Relaxed point defects in CaYCuAs2 (P63mc)

Each is one defect in a periodic cell, named by the atoms that it adds and removes. Nearby atoms may have rearranged, and its site needn't be the most stable one. Unless it was free, the lattice is the bulk crystal's, which may come from another functional.

As in place of one Ca atom (As29Ca13Cu14Y14, charge +1), loosely relaxed in r2SCAN:
70
Lattice="8.3284 7.2126 0 -2.0821 10.8189 0 0 0 14.5955" pbc="T T T"
Ca 2.041 6.032 0.099
Ca 6.202 5.999 0.098
Ca 0.048 9.624 0.104
Ca 4.156 9.565 0.099
Ca 2.109 13.18 0.098
Ca 6.263 13.252 0.097
Cu -0.001 0.023 2.093
Cu 2.065 3.583 2.106
As -0.006 4.824 2.13
As 4.144 4.796 2.093
As 2.075 8.413 2.112
As 6.22 8.404 2.136
Cu 6.273 10.795 2.105
As 0.008 12.011 2.144
As 4.176 12.015 2.098
As 6.234 15.647 2.1
Cu -0.005 7.216 2.231
Cu 4.157 7.188 2.229
Cu 2.1 10.807 2.241
Cu 4.169 14.415 2.22
Y 0.005 2.396 4.03
Y 2.068 5.979 4.084
Y 6.265 6.023 4.078
Y -0.013 9.638 4.085
Y 4.201 9.605 4.089
Y 2.062 13.219 4.081
Y 6.263 13.192 4.079
As 2.069 3.59 5.631
As -0.003 7.209 5.617
As 4.159 7.193 5.618
As 8.323 7.216 5.637
As 2.09 10.805 5.613
As 6.264 10.806 5.633
As 4.169 14.418 5.596
Ca 0.003 4.801 7.297
Ca 4.167 4.792 7.282
Ca 2.079 8.405 7.285
Ca 6.24 8.407 7.297
Ca 0.001 12.008 7.292
Ca 4.166 12.016 7.28
Ca 6.241 15.615 7.286
As 0.007 2.387 9.444
Cu 2.083 3.596 9.405
As 2.089 5.991 9.422
As 6.246 5.994 9.422
Cu 0.003 7.214 9.42
Cu 4.156 7.21 9.408
As 0.005 9.607 9.418
As 4.176 9.605 9.416
Cu 2.084 10.807 9.397
Cu 6.246 10.818 9.403
As 2.097 13.203 9.422
As 6.254 13.215 9.426
Cu 4.162 14.423 9.437
Cu 6.239 18.023 9.401
Y -0.008 4.839 11.329
Y 4.169 4.81 11.332
Y 6.203 8.387 11.333
Y 0.036 11.991 11.325
Y 4.14 12.024 11.329
Y 6.245 15.609 11.337
Y 2.08 8.411 11.375
As -0.024 7.23 12.905
As 4.153 7.172 12.908
As 2.117 10.817 12.913
As 4.162 14.417 12.899
As 0.006 0.098 12.971
As 1.992 3.539 12.968
As 6.336 10.752 12.976
As 0.014 2.395 13.973

As in place of one Ca atom (As29Ca13Cu14Y14, charge -1), relaxed in r2SCAN:
70
Lattice="8.3284 7.2126 0 -2.0821 10.8189 0 0 0 14.5955" pbc="T T T"
Ca 2.069 6.03 0.055
Ca 6.206 6.016 0.057
Ca 0.026 9.619 0.064
Ca 4.123 9.589 0.064
Ca 2.133 13.18 0.067
Ca 6.255 13.256 0.058
Cu -0.004 0.026 2.083
Cu 2.06 3.578 2.053
As -0.004 4.832 2.148
As 4.142 4.796 2.105
As 2.073 8.414 2.116
Cu 6.276 10.796 2.071
As 4.176 12.019 2.105
As 6.23 15.649 2.114
Cu -0.007 7.22 2.17
Cu 4.157 7.191 2.182
As 6.216 8.405 2.158
Cu 2.098 10.811 2.184
As 0.009 12.009 2.166
Cu 4.167 14.42 2.175
Y 0.005 2.402 4.016
Y 2.061 5.981 4.072
Y 6.256 6.028 4.073
Y -0.005 9.643 4.076
Y 4.201 9.603 4.078
Y 2.059 13.215 4.071
Y 6.268 13.203 4.07
As 2.076 3.595 5.631
As -0.001 7.219 5.619
As 4.153 7.198 5.621
As 8.326 7.216 5.632
As 2.096 10.808 5.626
As 6.258 10.814 5.631
As 4.164 14.419 5.602
Ca 0.003 4.816 7.312
Ca 4.161 4.806 7.305
Ca 2.078 8.404 7.31
Ca 6.238 8.41 7.312
Ca 0.002 12.015 7.31
Ca 4.169 12.018 7.302
Ca 6.25 15.623 7.307
As 0.004 2.4 9.412
As 2.092 6.006 9.4
As 6.257 6.01 9.393
As 0.006 9.604 9.411
As 4.169 9.619 9.411
Cu 2.071 10.82 9.443
As 2.09 13.215 9.403
As 6.258 13.22 9.395
Cu 4.165 14.432 9.421
Cu 2.083 3.614 9.464
Cu 0.006 7.196 9.491
Cu 4.167 7.232 9.468
Cu -2.081 10.817 9.453
Cu 6.238 10.827 9.462
Y 4.192 4.845 11.344
Y 4.122 12.051 11.341
Y 6.249 15.603 11.347
Y 0.004 4.722 11.397
Y 2.077 8.425 11.378
Y 6.265 8.455 11.38
Y -0.023 12.045 11.361
As -0.001 7.187 12.902
As 4.159 7.219 12.899
As 2.054 10.821 12.917
As 4.189 14.448 12.903
As 2.253 3.623 12.954
As 6.089 10.851 12.973
As 6.242 17.973 12.974
As 0.019 2.453 13.496

As in place of one Ca atom (As29Ca13Cu14Y14, charge -3), loosely relaxed in r2SCAN:
70
Lattice="8.3284 7.2126 0 -2.0821 10.8189 0 0 0 14.5955" pbc="T T T"
Ca 6.299 6.107 0.012
Ca 4.19 9.628 0.038
Ca 6.257 13.178 0.03
Cu 0.014 0.073 1.881
Cu 2.033 3.59 2.095
As 4.119 4.797 2.06
Cu -0.019 7.225 2.135
As 2.055 8.419 2.096
Cu 6.262 10.802 2.092
As 4.163 12.038 2.096
Cu 4.153 14.442 2.069
As 6.226 15.671 2.11
As -0.017 4.838 2.177
Cu 4.125 7.189 2.166
As 6.182 8.407 2.21
Cu 2.107 10.808 2.221
As 0.051 12.038 2.395
Y -0.001 2.392 4.032
Y 6.282 6.054 4.04
Y 2.05 5.99 4.067
Y -0.041 9.642 4.087
Y 4.193 9.601 4.093
Y 6.249 13.219 4.073
Y 2.098 13.254 4.096
As 2.077 3.618 5.634
As -0.016 7.225 5.631
As 4.158 7.205 5.621
As 8.321 7.225 5.648
As 2.078 10.821 5.615
As 6.244 10.827 5.64
As 4.164 14.455 5.619
Ca 0.029 4.796 7.332
Ca 4.122 4.807 7.326
Ca 2.073 8.419 7.297
Ca 6.267 8.406 7.33
Ca 4.143 12.031 7.303
Ca 6.242 15.668 7.334
Ca -0.028 12.049 7.371
As 2.09 6.031 9.344
As -0.003 2.422 9.358
As 6.243 6.012 9.354
Cu -0.004 7.216 9.436
Cu 4.153 7.231 9.401
As -0.004 9.617 9.397
As 4.144 9.625 9.369
Cu 6.219 10.836 9.41
As 2.083 13.217 9.393
As 6.232 13.229 9.366
Cu 4.148 14.437 9.385
Cu 2.06 10.825 9.458
Cu 8.3 7.234 9.727
Cu 2.083 3.644 9.766
Y 6.153 8.512 11.345
Y 6.227 15.541 11.347
Y -0.089 4.806 11.377
Y 4.27 4.875 11.356
Y 2.066 8.386 11.356
Y 4.147 12.045 11.379
Y 0.005 12.022 11.463
As 2.121 3.728 12.636
As 8.219 7.141 12.628
As -0.015 7.205 12.915
As 4.149 7.227 12.937
As 2.124 10.764 12.883
As 6.2 10.834 12.899
As 4.149 14.422 12.978
As 0.806 1.341 14.536
Ca 2.047 5.954 14.585
Ca 0.006 9.609 14.59
Ca 1.89 13.161 14.577

As in place of one Ca atom (As29Ca13Cu14Y14, charge +2, atomic moments summing to 0.7 μB), loosely relaxed in r2SCAN:
70
Lattice="8.3284 7.2126 0 -2.0821 10.8189 0 0 0 14.5955" pbc="T T T"
Ca 2.042 6.033 0.065
Ca 6.202 5.996 0.063
Ca 0.053 9.624 0.071
Ca 4.157 9.559 0.065
Ca 2.113 13.176 0.067
Ca 6.266 13.252 0.063
Cu -0.004 0.035 2.075
Cu 2.057 3.588 2.091
As 0 4.817 2.128
As 4.15 4.787 2.1
As 2.08 8.404 2.116
As 6.226 8.394 2.129
Cu 6.266 10.8 2.091
As 0.017 12.004 2.142
As 4.184 12.007 2.101
As 6.243 15.644 2.103
Cu -0.013 7.222 2.219
Cu 4.15 7.194 2.219
Cu 2.096 10.814 2.23
Cu 4.165 14.424 2.206
Y -0.004 2.403 4.062
Y 2.062 5.985 4.11
Y 6.259 6.031 4.102
Y -0.019 9.643 4.111
Y 4.194 9.613 4.113
Y 2.054 13.226 4.105
Y 6.254 13.2 4.104
As 2.072 3.589 5.636
As -0.005 7.215 5.619
As 4.157 7.195 5.617
As 8.323 7.215 5.637
As 2.091 10.808 5.616
As 6.258 10.808 5.637
As 4.162 14.417 5.598
Ca 0.004 4.804 7.316
Ca 4.167 4.796 7.305
Ca 2.08 8.403 7.306
Ca 6.24 8.405 7.316
Ca -0.001 12.007 7.314
Ca 4.167 12.017 7.303
Ca 6.241 15.616 7.307
As 0.007 2.387 9.443
Cu 2.083 3.595 9.409
As 2.089 5.991 9.42
As 6.247 5.994 9.419
Cu 0.003 7.213 9.429
Cu 4.157 7.208 9.419
As 0.005 9.606 9.415
As 4.177 9.605 9.413
Cu 2.085 10.806 9.403
Cu 6.248 10.817 9.409
As 2.096 13.203 9.42
As 6.254 13.215 9.423
Cu 4.163 14.422 9.442
Cu 6.24 18.022 9.407
Y -0.005 4.836 11.325
Y 4.169 4.807 11.325
Y 6.208 8.386 11.328
Y 0.035 11.99 11.32
Y 4.147 12.02 11.322
Y 6.246 15.609 11.33
Y 2.083 8.408 11.366
As -0.022 7.231 12.9
As 4.154 7.169 12.902
As 2.12 10.816 12.907
As 4.162 14.413 12.894
As 0.009 0.095 12.968
As 1.995 3.537 12.967
As 6.339 10.75 12.974
As 0.016 2.392 13.957

As in place of one Y atom (As29Ca14Cu14Y13, charge +1, atomic moments summing to 0.7 μB), relaxed in r2SCAN:
70
Lattice="8.3284 7.2126 0 -2.0821 10.8189 0 0 0 14.5955" pbc="T T T"
Ca -0.002 2.405 0.057
As 0 4.856 2.042
Cu -0.021 7.247 2.037
Cu 4.138 7.179 2.04
As 6.199 8.386 2.048
Cu 2.123 10.821 2.029
As 0.049 11.993 2.04
As 4.13 4.777 2.099
As 2.077 8.413 2.073
As 4.207 12.014 2.104
Cu 4.163 14.434 2.092
As 6.236 15.672 2.093
Cu -0.001 0.09 2.307
Cu 2.011 3.562 2.319
Cu 6.311 10.786 2.323
Y 6.181 6.015 4.026
Y 2.028 6.05 4.026
Y 0.06 9.646 4.015
Y 4.149 9.564 4.022
Y 2.126 13.177 4.019
Y 6.274 13.286 4.025
As 0.006 2.399 4.548
As 0.006 0.089 5.536
As 2.001 3.551 5.532
As 6.322 10.772 5.523
As 4.135 7.176 5.601
As -0.018 7.256 5.604
As 2.127 10.814 5.604
As 4.163 14.427 5.603
Ca -0.004 4.826 7.322
Ca 4.151 4.792 7.343
Ca 2.083 8.412 7.331
Ca 6.226 8.402 7.32
Ca 0.023 12.008 7.327
Ca 4.185 12.014 7.345
Ca 6.241 15.639 7.345
As 0.006 2.395 9.351
As 2.088 5.999 9.377
As 6.25 6.001 9.38
As 0.005 9.611 9.381
As 4.174 9.606 9.381
As 2.092 13.213 9.378
As 6.254 13.218 9.375
Cu 2.081 3.601 9.458
Cu 0.002 7.214 9.459
Cu 4.161 7.207 9.454
Cu 8.325 7.212 9.455
Cu 2.085 10.815 9.456
Cu 6.249 10.817 9.462
Cu 4.164 14.425 9.452
Y 0.005 4.81 11.359
Y 4.164 4.803 11.372
Y 2.086 8.411 11.374
Y 6.241 8.407 11.36
Y 0.003 12.013 11.36
Y 4.167 12.022 11.371
Y 6.242 15.625 11.372
As 0.001 0.01 12.868
As 2.076 3.591 12.867
As -0.001 7.218 12.887
As 4.161 7.201 12.894
As 2.094 10.814 12.891
As 6.263 10.81 12.864
As 4.166 14.423 12.905
Ca 2.061 5.964 14.585
Ca 6.272 6.034 14.593
Ca 4.214 9.62 14.584
Ca -0.024 9.651 14.58
Ca 2.053 13.231 14.589
Ca 6.255 13.188 14.592

Ca in place of one As atom (As27Ca15Cu14Y14, charge +1), relaxed in r2SCAN:
70
Lattice="8.3284 7.2126 0 -2.0821 10.8189 0 0 0 14.5955" pbc="T T T"
Ca 4.168 9.602 0.019
Ca 2.076 13.221 0.017
Ca 6.265 13.219 0.014
Cu 0.009 0.009 2.101
Cu 2.078 3.602 2.1
As -0.012 4.807 2.107
As 4.154 4.801 2.106
As 2.078 8.419 2.069
As 6.259 8.411 2.089
Cu 6.263 10.809 2.12
As -0.007 12.039 2.103
As 4.176 12.033 2.123
As 6.235 15.649 2.103
Cu -0.004 7.22 2.221
Cu 4.168 7.193 2.224
Cu 2.103 10.818 2.212
Cu 4.173 14.429 2.16
Y 2.027 5.95 4.038
Y 4.264 9.598 4.028
Y -0.019 9.693 4.031
Y 0.006 2.408 4.092
Y 6.298 6.009 4.098
Y 6.224 13.198 4.09
Y 2.082 13.263 4.078
As 4.074 7.14 5.483
As -0.03 7.324 5.496
As 2.209 10.768 5.472
As 4.163 14.429 5.626
As -0.002 0.096 5.765
As 2.009 3.559 5.757
As 6.325 10.772 5.763
Ca 4.123 4.782 7.342
Ca -0.039 5.234 7.297
Ca 5.837 8.226 7.293
Ca 2.079 8.407 7.291
Ca 0.431 11.793 7.263
Ca 4.196 12.015 7.331
Ca 6.236 15.686 7.353
Ca 0.054 2.35 7.954
Cu 6.233 10.804 9.314
As 2.043 5.979 9.375
As 6.223 6.063 9.386
As -0.001 9.627 9.382
As 4.101 9.606 9.406
As 2.127 13.234 9.401
As 6.227 13.265 9.417
Cu 4.183 14.484 9.424
Cu -0.005 7.244 9.541
Cu 4.089 7.189 9.521
Cu 2.085 10.815 9.542
Cu 2.094 3.561 9.594
Cu -2.074 10.782 9.651
Y -0.044 4.775 11.283
Y 6.209 8.461 11.302
Y 4.2 4.809 11.404
Y 2.083 8.425 11.404
Y 0.074 11.997 11.384
Y 4.188 12.029 11.388
Y 6.24 15.574 11.407
As -0.004 0.023 12.801
As 2.072 3.609 12.835
As -0.001 7.184 12.879
As 4.17 7.219 12.877
As 2.11 10.816 12.925
As 6.256 10.809 12.894
As 4.159 14.42 12.941
Ca 0.007 2.4 14.555
Ca 2.085 6.023 14.584
Ca 6.243 6.03 14.589
Ca 0.002 9.598 14.586

Ca in place of one As atom (As27Ca15Cu14Y14, charge +3), relaxed in r2SCAN:
70
Lattice="8.3284 7.2126 0 -2.0821 10.8189 0 0 0 14.5955" pbc="T T T"
Ca 2.074 6.007 0.029
Ca 6.252 6.033 0.021
Ca 0.01 9.62 0.033
Ca 2.069 13.215 0.045
Ca 4.155 9.599 0.074
Ca 6.261 13.224 0.068
Cu 2.076 3.594 2.109
As -0.01 4.798 2.104
As 4.15 4.793 2.096
As 2.078 8.413 2.07
As 6.269 8.406 2.09
Cu -2.067 10.831 2.101
Cu 6.271 10.801 2.098
As -0.005 12.039 2.078
As 4.188 12.028 2.128
As 6.234 15.655 2.11
Cu -0.007 7.214 2.228
Cu 4.171 7.184 2.222
Cu 4.175 14.427 2.155
Cu 2.112 10.817 2.281
Y 2.024 5.948 4.025
Y 4.288 9.575 4.011
Y -0.023 9.683 4.009
Y 0.007 2.409 4.095
Y 6.298 6.004 4.087
Y 6.219 13.198 4.087
Y 2.095 13.278 4.067
As 2.232 10.755 5.414
As 4.076 7.119 5.471
As -0.03 7.33 5.482
As 4.166 14.439 5.633
As 0.019 0.106 5.769
As 2.006 3.538 5.765
As 6.335 10.759 5.801
Ca -0.022 5.245 7.244
Ca 5.851 8.181 7.25
Ca 2.077 8.399 7.241
Ca 0.477 11.766 7.173
Ca 4.096 4.774 7.339
Ca 4.18 12.023 7.281
Ca 6.231 15.72 7.347
Ca 0.133 2.309 8.004
Cu 6.201 10.834 9.332
As 2.001 6.016 9.362
As 6.236 6.046 9.395
As 4.149 9.545 9.381
As -0.001 9.682 9.385
As 2.067 13.23 9.396
As 6.25 13.252 9.399
Cu 4.162 14.443 9.393
Cu 4.085 7.147 9.521
Cu -0.023 7.294 9.493
Cu 2.145 10.804 9.488
Cu 2.097 3.656 9.854
Cu 8.297 7.198 9.928
Y 4.263 4.827 11.431
Y -0.092 4.895 11.387
Y 2.061 8.414 11.418
Y 6.102 8.456 11.394
Y 0.152 11.96 11.405
Y 4.18 12.036 11.426
Y 6.212 15.536 11.424
As -0.006 0.028 12.693
As 2.059 3.618 12.727
As -0.004 7.223 12.929
As 4.137 7.209 12.928
As 2.125 10.801 12.948
As 6.237 10.822 12.919
As 4.167 14.404 12.976
Ca 0.022 2.395 14.537

Ca in place of one As atom (As27Ca15Cu14Y14, charge +2, atomic moments summing to 0.5 μB), loosely relaxed in r2SCAN:
70
Lattice="8.3284 7.2126 0 -2.0821 10.8189 0 0 0 14.5955" pbc="T T T"
Ca 2.08 6.011 0.006
Ca 6.25 6.035 0.001
Ca 0.009 9.611 0.01
Ca 2.07 13.217 0.028
Ca 6.263 13.22 0.044
Ca 4.159 9.603 0.052
Cu 0.014 0.012 2.099
Cu 2.077 3.596 2.105
As -0.01 4.8 2.103
As 4.152 4.798 2.102
As 2.078 8.415 2.073
As 6.267 8.407 2.088
Cu 6.27 10.803 2.098
As -0.005 12.038 2.08
As 4.184 12.03 2.124
As 6.234 15.655 2.108
Cu -0.006 7.214 2.222
Cu 4.171 7.188 2.22
Cu 4.175 14.429 2.152
Cu 2.109 10.816 2.273
Y 2.027 5.95 4.036
Y 4.28 9.584 4.02
Y -0.026 9.68 4.023
Y 0.007 2.41 4.106
Y 6.299 6.009 4.095
Y 6.22 13.198 4.091
Y 2.092 13.276 4.072
As 2.218 10.761 5.433
As 4.078 7.131 5.481
As -0.03 7.32 5.494
As 4.165 14.439 5.632
As 0.014 0.104 5.768
As 2.01 3.546 5.76
As 6.323 10.769 5.777
Ca 0.457 11.788 7.202
Ca -0.033 5.219 7.269
Ca 5.854 8.217 7.266
Ca 2.074 8.401 7.268
Ca 4.18 12.027 7.306
Ca 4.101 4.776 7.353
Ca 6.233 15.716 7.364
Ca 0.119 2.302 8.103
Cu 6.214 10.818 9.314
As 2.021 5.996 9.367
As 6.23 6.063 9.389
As 4.119 9.582 9.388
As -0.01 9.657 9.383
As 2.102 13.236 9.4
As 6.236 13.256 9.402
Cu 4.173 14.468 9.408
Cu 4.083 7.173 9.512
Cu -0.012 7.269 9.508
Cu 2.107 10.81 9.5
Cu 2.099 3.612 9.83
Cu 6.229 17.993 9.921
Y -0.081 4.839 11.338
Y 4.253 4.833 11.415
Y 2.069 8.417 11.408
Y 6.134 8.467 11.356
Y 0.131 11.973 11.398
Y 4.177 12.031 11.402
Y 6.231 15.524 11.418
As 8.321 7.233 12.716
As 2.073 3.62 12.756
As 0 7.202 12.913
As 4.147 7.22 12.911
As 2.124 10.804 12.941
As 6.241 10.819 12.913
As 4.163 14.409 12.964
Ca 0.021 2.397 14.531

Ca in place of one Cu atom (As28Ca15Cu13Y14, charge +1), loosely relaxed in r2SCAN:
70
Lattice="8.3284 7.2126 0 -2.0821 10.8189 0 0 0 14.5955" pbc="T T T"
Ca 2.082 6.014 0.022
Ca 4.2 9.626 0.02
Ca 2.075 13.191 0.024
Ca 6.225 13.252 0.028
Ca -2.078 10.82 1.345
As 0.007 4.81 2.108
As 4.148 4.832 2.111
As 2.063 8.415 2.114
As 4.158 12.033 2.103
Cu 2.098 3.643 2.197
Cu 0.025 7.181 2.217
Cu 4.122 7.205 2.214
As 6.122 8.497 2.201
Cu 2.136 10.786 2.177
Cu 6.243 10.883 2.174
As 0.13 12.092 2.196
Cu 4.115 14.404 2.177
As 6.23 15.488 2.207
Y 0.004 2.419 4.11
Y 2.089 6.01 4.107
Y 6.246 6.004 4.11
Y 0.011 9.618 4.107
Y 4.159 9.635 4.12
Y 2.104 13.224 4.117
Y 6.24 13.209 4.116
As 2.082 3.605 5.623
As 0.004 7.214 5.617
As 4.166 7.207 5.624
As -2.08 10.819 5.598
As 2.072 10.818 5.638
As 6.254 10.81 5.64
As 4.17 14.432 5.636
Ca 0.006 4.817 7.321
Ca 4.16 4.804 7.322
Ca 2.082 8.41 7.321
Ca 6.247 8.406 7.317
Ca -0.003 12.023 7.322
Ca 4.162 12.02 7.328
Ca 6.255 15.627 7.32
Cu 0.001 0.003 9.398
As 0.009 2.382 9.427
Cu 2.076 3.602 9.439
As 2.091 6.004 9.368
As 6.27 6.012 9.421
Cu -0.005 7.225 9.444
Cu 4.173 7.214 9.416
As -0.005 9.619 9.417
As 4.179 9.605 9.389
Cu 2.074 10.822 9.447
Cu 6.25 10.817 9.425
As 2.085 13.215 9.383
As 6.257 13.223 9.385
Cu 4.166 14.434 9.441
Y -0.002 4.814 11.304
Y 4.156 4.812 11.304
Y 2.089 8.409 11.303
Y 4.167 12.023 11.314
Y 6.252 8.415 11.373
Y -0.012 12.017 11.38
Y 6.241 15.641 11.382
As 2.114 3.629 12.861
As 0.006 7.178 12.856
As 4.135 7.227 12.862
As 2.115 10.819 12.853
As 6.237 10.848 12.861
As 4.147 14.402 12.858
As -2.081 10.818 13.059
Ca 0.008 2.728 14.524
Ca 5.964 5.854 14.526
Ca 0.28 9.453 14.514

Y in place of one As atom (As27Ca14Cu14Y15, charge +2), loosely relaxed in r2SCAN:
70
Lattice="8.3284 7.2126 0 -2.0821 10.8189 0 0 0 14.5955" pbc="T T T"
Ca 6.237 6.023 0.005
Ca 4.153 9.599 0.015
Ca 2.086 13.217 0.025
Ca 6.262 13.23 0.016
Cu 2.078 3.604 2.092
As -0.02 4.809 2.13
As 4.15 4.799 2.12
As 2.075 8.417 2.06
As 6.255 8.406 2.109
Cu -2.071 10.823 2.097
Cu 6.254 10.809 2.099
As -0.003 12.039 2.126
As 4.177 12.031 2.134
As 6.234 15.65 2.121
Cu -0.007 7.221 2.225
Cu 4.161 7.192 2.237
Cu 2.107 10.813 2.219
Cu 4.173 14.428 2.158
Y 0.003 2.408 4.022
Y 2.017 5.955 4.034
Y 4.261 9.593 4.034
Y -0.005 9.691 4.021
Y 6.284 6.003 4.088
Y 6.224 13.203 4.088
Y 2.09 13.255 4.071
As 4.066 7.129 5.483
As -0.036 7.336 5.497
As 2.213 10.771 5.482
As 4.158 14.43 5.627
As -0.003 0.099 5.77
As 1.992 3.551 5.78
As 6.341 10.764 5.8
Ca 5.788 8.193 7.341
Ca 2.076 8.406 7.315
Ca 0.465 11.777 7.316
Ca 4.191 12.031 7.347
Ca 4.133 4.781 7.35
Ca -0.035 5.297 7.358
Ca 6.231 15.671 7.361
Y 0.038 2.361 7.72
Cu 6.305 10.763 9.158
Cu 2.059 3.535 9.388
As 2.053 5.978 9.392
As 6.235 6.056 9.4
As 0.004 9.624 9.396
As 4.121 9.612 9.436
As 2.129 13.245 9.425
As 6.231 13.253 9.432
Cu 0.017 0.014 9.463
Cu 4.192 14.476 9.457
Cu -0.003 7.241 9.631
Cu 4.102 7.181 9.593
Cu 2.098 10.821 9.6
Y -0.033 4.756 11.293
Y 6.238 8.458 11.307
Y 4.17 4.77 11.403
Y 2.091 8.435 11.419
Y 0.027 12.027 11.358
Y 4.217 12.023 11.387
Y 6.22 15.619 11.403
As 0.001 0.022 12.843
As 2.067 3.605 12.877
As -0.008 7.185 12.854
As 4.183 7.21 12.861
As 2.092 10.836 12.901
As 6.259 10.809 12.91
As 4.161 14.423 12.939
Ca 0.004 2.397 14.573
Ca 2.085 6.033 14.589
Ca 0.01 9.599 14.592

Y in place of one As atom (As27Ca14Cu14Y15, charge +4), relaxed in r2SCAN:
70
Lattice="8.3284 7.2126 0 -2.0821 10.8189 0 0 0 14.5955" pbc="T T T"
Ca 2.08 6.031 0.02
Ca 6.231 6.015 0.03
Ca 0.016 9.608 0.02
Ca 4.151 9.594 0.022
Ca 2.088 13.213 0.036
Ca 6.262 13.234 0.032
Cu 2.085 3.603 2.085
As -0.021 4.811 2.124
As 4.155 4.793 2.116
As 2.08 8.418 2.055
As 6.254 8.403 2.115
Cu -2.069 10.816 2.088
Cu 6.252 10.809 2.08
As 0.007 12.037 2.121
As 4.184 12.026 2.125
Cu 4.176 14.421 2.129
As 6.236 15.648 2.13
Cu -0.004 7.225 2.22
Cu 4.162 7.185 2.224
Cu 2.116 10.816 2.196
Y 0.004 2.407 3.935
Y 2.015 5.962 4.008
Y 4.249 9.575 4.006
Y 0.015 9.7 4
Y 6.272 5.98 4.067
Y 6.218 13.228 4.065
Y 2.115 13.252 4.062
As 4.061 7.109 5.462
As -0.029 7.356 5.469
As 2.236 10.77 5.477
As 4.167 14.429 5.646
As 0.007 0.11 5.772
As 1.992 3.533 5.777
As 6.354 10.753 5.806
Ca 4.128 4.779 7.337
Ca -0.026 5.386 7.331
Ca 5.744 8.11 7.333
Ca 2.079 8.404 7.28
Ca 0.524 11.738 7.325
Ca 4.204 12.015 7.33
Ca 6.234 15.681 7.341
Y 0.016 2.389 7.447
Cu 6.272 10.793 9.326
Cu -0.009 0.091 9.395
Cu 2.006 3.576 9.372
As 2.023 6.002 9.4
As 6.256 6.028 9.416
As 4.173 9.547 9.418
As 0.003 9.668 9.417
As 2.067 13.242 9.427
As 6.259 13.236 9.428
Cu 4.174 14.436 9.425
Cu 4.107 7.135 9.642
Cu -0.023 7.28 9.642
Cu 2.154 10.816 9.645
Y 4.156 4.745 11.429
Y -0.009 4.833 11.401
Y 2.078 8.423 11.44
Y 6.215 8.403 11.399
Y 0.023 12.016 11.4
Y 4.225 12.038 11.44
Y 6.197 15.662 11.422
As 0.005 0.021 12.879
As 2.062 3.598 12.894
As -0.016 7.218 12.876
As 4.164 7.189 12.876
As 2.095 10.831 12.887
As 6.267 10.801 12.906
As 4.168 14.424 12.948
Ca 0.006 2.398 14.588

Y in place of one As atom (As27Ca14Cu14Y15, charge +3, atomic moments summing to 0.6 μB), loosely relaxed in r2SCAN:
70
Lattice="8.3284 7.2126 0 -2.0821 10.8189 0 0 0 14.5955" pbc="T T T"
Ca 2.084 6.032 0.008
Ca 6.233 6.016 0.021
Ca 0.014 9.604 0.011
Ca 4.151 9.597 0.014
Ca 2.09 13.217 0.028
Ca 6.26 13.233 0.024
Cu 2.08 3.605 2.083
As -0.022 4.812 2.128
As 4.151 4.797 2.119
As 2.077 8.42 2.059
As 6.252 8.407 2.116
Cu -2.072 10.82 2.09
Cu 6.25 10.81 2.084
As 0.001 12.039 2.124
As 4.179 12.028 2.128
Cu 4.172 14.425 2.148
As 6.233 15.651 2.13
Cu -0.007 7.226 2.221
Cu 4.16 7.189 2.226
Cu 2.11 10.816 2.192
Y 0.004 2.407 3.97
Y 2.015 5.957 4.019
Y 4.248 9.585 4.018
Y 0.004 9.702 4.012
Y 6.277 5.994 4.077
Y 6.22 13.22 4.071
Y 2.097 13.251 4.068
As 4.06 7.12 5.475
As -0.03 7.35 5.482
As 2.221 10.77 5.488
As 4.161 14.428 5.636
As 0.001 0.112 5.784
As 1.986 3.541 5.779
As 6.345 10.763 5.794
Ca 4.132 4.776 7.346
Ca -0.026 5.355 7.348
Ca 5.759 8.145 7.345
Ca 2.078 8.406 7.306
Ca 0.493 11.76 7.338
Ca 4.194 12.024 7.342
Ca 6.233 15.669 7.352
Y 0.003 2.397 7.58
Cu 6.285 10.782 9.255
Cu 0.013 0.047 9.378
Cu 2.035 3.548 9.353
As 2.042 5.983 9.397
As 6.252 6.036 9.412
As 0.01 9.638 9.412
As 4.151 9.574 9.431
As 2.106 13.243 9.428
As 6.25 13.245 9.431
Cu 4.188 14.452 9.45
Cu 4.108 7.152 9.625
Cu -0.007 7.258 9.641
Cu 2.131 10.818 9.635
Y 4.161 4.749 11.411
Y -0.013 4.803 11.351
Y 2.086 8.425 11.43
Y 6.232 8.416 11.354
Y 0.018 12.021 11.37
Y 4.223 12.032 11.411
Y 6.213 15.649 11.41
As 0.005 0.022 12.874
As 2.062 3.597 12.889
As -0.011 7.201 12.867
As 4.177 7.195 12.865
As 2.09 10.835 12.887
As 6.269 10.801 12.902
As 4.168 14.425 12.94
Ca 0.005 2.398 14.587
